Relaxed crystal structures

KAl2Ge2 (I4/mmm), relaxed in r2SCAN:
{"group": "I4/mmm", "cell": {"a": 3.973, "c": 15.549}, "sites": [["K", "2a", 0, 0, 0], ["Al", "4d", 0, 0.5, 0.25], ["Ge", "4e", 0, 0, 0.3587]]}

Ba4Al5Ge3 (P-6m2), relaxed in r2SCAN:
{"group": "P-6m2", "cell": {"a": 8.839, "c": 5.197}, "sites": [["Ba", "1d", "1/3", "2/3", 0.5], ["Ba", "3k", 0.8303, 0.1697, 0.5], ["Al", "1a", 0, 0, 0], ["Al", "3j", 0.1674, 0.8326, 0], ["Al", "1e", "2/3", "1/3", 0], ["Ge", "3j", 0.4982, 0.5018, 0]]}

KAl2Ge2 (Pnma), relaxed in r2SCAN:
{"group": "Pnma", "cell": {"a": 10.407, "b": 4.056, "c": 11.205}, "sites": [["K", "4c", 0.2502, 0.25, 0.3149], ["Al", "4c", 0.0302, 0.25, 0.6239], ["Al", "4c", 0.1058, 0.25, 0.0393], ["Ge", "4c", 0.4776, 0.25, 0.6543], ["Ge", "4c", 0.3551, 0.25, 0.0354]]}

BaAlGe (I41md), relaxed in r2SCAN:
{"group": "I4_1md", "cell": {"a": 4.694, "c": 15.357}, "sites": [["Ba", "4a", 0, 0, 0], ["Al", "4a", 0, 0, 0.4183], ["Ge", "4a", 0, 0, 0.5837]]}

CaAlGe (I41md), relaxed in r2SCAN:
{"group": "I4_1md", "cell": {"a": 4.275, "c": 14.809}, "sites": [["Ca", "4a", 0, 0, 0], ["Al", "4a", 0, 0, 0.4176], ["Ge", "4a", 0, 0, 0.5827]]}

Ba3Al4Ge4 (P-6m2), relaxed in r2SCAN:
{"group": "P-6m2", "cell": {"a": 8.572, "c": 5.276}, "sites": [["Ba", "3k", 0.5011, 0.4989, 0.5], ["Al", "3j", 0.1613, 0.8387, 0], ["Al", "1e", "2/3", "1/3", 0], ["Ge", "3j", 0.8322, 0.1678, 0], ["Ge", "1c", "1/3", "2/3", 0]]}
